Relaxed structures from a DFT study of these cases:
- H2 adsorbed on amorphous WO3 with 4.1 OH per nm² (a model of tungsten's native oxide), carrying the product of O-H* + Ru(EtCp)2 → O-Ru(EtCp)* + EtCpH
- the reaction Ru(EtCp)* + H2 → RuH(EtCp)* + H* (with that H on an atom that held the fragment) on amorphous WO3 with 4.1 OH per nm² (a model of tungsten's native oxide), carrying the product of O-H* + Ru(EtCp)2 → O-Ru(EtCp)* + EtCpH
- the reaction Ru(EtCp)* + H2 → RuH* + EtCpH on amorphous WO3 with 4.1 OH per nm² (a model of tungsten's native oxide), carrying the product of O-H* + Ru(EtCp)2 → O-Ru(EtCp)* + EtCpH

They can include metastable forms and reference structures, such as a clean host or a free molecule. Learned potentials proposed many of the starting structures, and made any amorphous part.

A slab (H6O75RuW24), relaxed in r2SCAN+rVV10 with the first 41 atoms held:
106
Lattice="13 0 0 -6.5 11.2583 0 0 0 30" pbc="T T F"
O 9.265 6.312 6
O 4.03 7.802 6.834
O 5.082 1.396 6.901
O 6.802 7.093 6.996
W 8.525 6.497 7.505
O 9.619 2.319 7.848
W 5.19 7.299 7.954
O -4.59 11.031 8.09
O 8.461 4.839 8.161
O -3.351 7.589 8.39
W 5.209 1.922 8.495
O -0.436 8.037 8.542
O 4.078 3.421 8.591
O 6.772 2.964 8.651
O 0 2.267 8.779
O 4.562 5.848 8.786
O 1.914 5.646 9.039
W 8.707 3.062 9.056
O 5.324 8.605 9.173
O 6.236 0.538 9.312
O -2.498 9.728 9.434
O 3.776 1.086 9.534
O 7.17 6.813 9.628
W -1.751 8.041 9.59
W 3.144 4.679 9.686
W -3.952 10.958 9.659
O -5.116 9.355 10.006
O -2.032 6.262 10.066
O 8.383 1.628 10.191
O 9.856 3.882 10.182
O 2.038 3.284 10.321
W 0.402 2.379 10.408
O 1.269 0.734 10.642
W 6.707 8.163 10.662
O -0.513 4.042 10.75
W 7.045 0.512 11.014
O 11.819 1.503 11.228
O 2.555 7.682 11.188
O 1.342 10.29 11.179
O 3.686 5.254 11.292
O -0.996 8.367 11.286
O 5.703 9.819 11.373
W -1.93 4.922 11.508
O 5.26 7.276 11.641
O 5.364 0.221 11.736
O -3.51 10.421 11.776
O 9.238 5.726 12.013
O 7.71 7.894 12.185
W 5.13 11.246 12.241
W 3.587 7.017 12.345
O 7.264 1.638 12.532
O -0.989 6.132 12.452
O 3.23 1.698 12.706
O 3.477 10.967 12.728
O 10.677 3.813 12.862
W 3.88 0.143 12.953
O 0.59 2.977 13.075
W -0.751 8.159 13.176
W 8.711 6.781 13.342
O -2.747 7.719 13.363
O 0.987 8.628 13.386
O 2.486 5.96 13.532
O 3.587 8.419 13.587
O -1.371 9.73 13.638
O 12.594 0.061 13.704
O 7.19 5.792 13.886
O 5.341 0.952 14.228
O 8.665 2.777 14.296
O 4.745 5.906 14.276
W 6.93 1.727 14.367
W 2.45 9.723 14.447
O 1.443 11.214 14.389
O -3.686 10.884 14.529
O 6.228 3.4 14.602
O 9.612 5.572 14.699
W 0.656 3.346 14.755
O 8.138 8.181 14.792
O 10.902 1.809 14.932
W 10.083 3.663 14.936
O -0.656 7.19 14.856
O 2.564 3.56 14.974
H -1.467 6.691 15.046
O -1.002 4.111 15.057
W 3.121 5.359 15.224
O 3.978 10.441 15.321
W 6.196 5.174 15.41
H 0.456 5.961 15.39
O 1.08 5.209 15.561
W -4.634 9.754 15.597
O 0.379 1.82 15.66
W 11.783 0.48 15.786
O 1.831 8.988 15.871
O 6.753 10.444 16.107
O 7.186 1.508 16.259
O 4.503 4.732 16.303
O 2.924 6.786 16.34
H 2.304 7.565 16.327
O 6.988 6.389 16.428
Ru 8.655 5.07 16.457
H 7.694 0.798 16.665
O 9.851 3.464 16.724
H -3.298 6.158 16.912
H 7.027 3.06 16.951
O 7.007 4.044 16.98
O -3.717 9.475 16.996
O 11.378 0.761 17.402

A slab (C7H16O75RuW24), relaxed in r2SCAN+rVV10 with the first 41 atoms held:
123
Lattice="13 0 0 -6.5 11.2583 0 0 0 30" pbc="T T F"
O 9.265 6.312 6
O 4.03 7.802 6.834
O 5.082 1.396 6.901
O 6.802 7.093 6.996
W 8.525 6.497 7.505
O 9.619 2.319 7.848
W 5.19 7.299 7.954
O -4.59 11.031 8.09
O 8.461 4.839 8.161
O -3.351 7.589 8.39
W 5.209 1.922 8.495
O -0.436 8.037 8.542
O 4.078 3.421 8.591
O 6.772 2.964 8.651
O 0 2.267 8.779
O 4.562 5.848 8.786
O 1.914 5.646 9.039
W 8.707 3.062 9.056
O 5.324 8.605 9.173
O 6.236 0.538 9.312
O -2.498 9.728 9.434
O 3.776 1.086 9.534
O 7.17 6.813 9.628
W -1.751 8.041 9.59
W 3.144 4.679 9.686
W -3.952 10.958 9.659
O -5.116 9.355 10.006
O -2.032 6.262 10.066
O 8.383 1.628 10.191
O 9.856 3.882 10.182
O 2.038 3.284 10.321
W 0.402 2.379 10.408
O 1.269 0.734 10.642
W 6.707 8.163 10.662
O -0.513 4.042 10.75
W 7.045 0.512 11.014
O 11.819 1.503 11.228
O 2.555 7.682 11.188
O 1.342 10.29 11.179
O 3.686 5.254 11.292
O -0.996 8.367 11.286
O 5.699 9.824 11.384
W -1.939 4.925 11.482
O 5.24 7.284 11.627
O 5.371 0.206 11.741
O -3.502 10.406 11.775
O 9.214 5.74 11.936
O 7.679 7.834 12.197
W 5.1 11.249 12.235
O -1.004 6.122 12.448
W 3.58 7.035 12.358
O 7.261 1.654 12.532
O 3.233 1.688 12.679
O 3.444 10.984 12.729
O 10.636 3.781 12.813
W 3.881 0.138 12.952
O 0.594 2.859 12.978
W -0.722 8.17 13.162
W 8.805 6.758 13.343
O -2.746 7.776 13.271
O 1.004 8.672 13.381
O 2.396 5.978 13.503
O 3.573 8.438 13.586
O 12.539 0.087 13.713
O -1.357 9.719 13.654
O 7.263 5.778 14.031
O 4.665 5.865 14.149
O 5.317 0.914 14.237
W 6.825 1.85 14.34
O 8.609 2.9 14.378
O 6.077 3.439 14.449
O 7.948 0.008 14.475
O 9.735 5.566 14.52
W 2.411 9.762 14.456
O -3.7 10.881 14.525
W 0.681 3.255 14.656
O 2.561 3.5 14.839
W 10.123 3.714 14.848
O -0.685 7.169 14.813
O 8.209 8.157 14.817
O -0.954 4.058 14.937
H -1.463 6.593 14.916
O 10.842 1.831 15.041
W 3.072 5.316 15.146
O 3.976 10.441 15.339
W 6.107 5.402 15.402
H 0.452 5.841 15.424
O 0.384 1.772 15.612
O 1.079 5.096 15.57
W -4.629 9.744 15.598
W 11.764 0.461 15.792
O 1.827 8.982 15.874
O 6.739 10.408 16.076
O 4.442 4.667 16.205
H 2.319 7.558 16.232
O 7.068 1.758 16.262
O 2.897 6.743 16.276
O 6.268 6.825 16.317
H 7.071 3.339 16.625
O 9.807 3.996 16.566
H 7.67 1.134 16.677
O 7.139 4.337 16.702
O -3.727 9.51 17.023
O 11.435 0.711 17.439
H 5.677 8.416 18
Ru 8.607 4.517 18.083
H 5.418 5.596 18.44
H 8.468 3.037 18.505
H -5.346 9.735 18.875
C 5.96 8.39 19.059
H 6.124 10.538 19.216
C 5.996 5.786 19.349
C 6.691 7.121 19.319
C 6.722 9.654 19.434
C 7.102 4.791 19.627
C 8.005 6.956 19.611
H 5.007 8.347 19.601
H -4.256 7.743 19.672
C 8.277 5.542 19.857
H 6.881 3.849 20.109
H 5.264 5.769 20.168
H 9.141 5.185 20.429
H 6.968 9.658 20.498
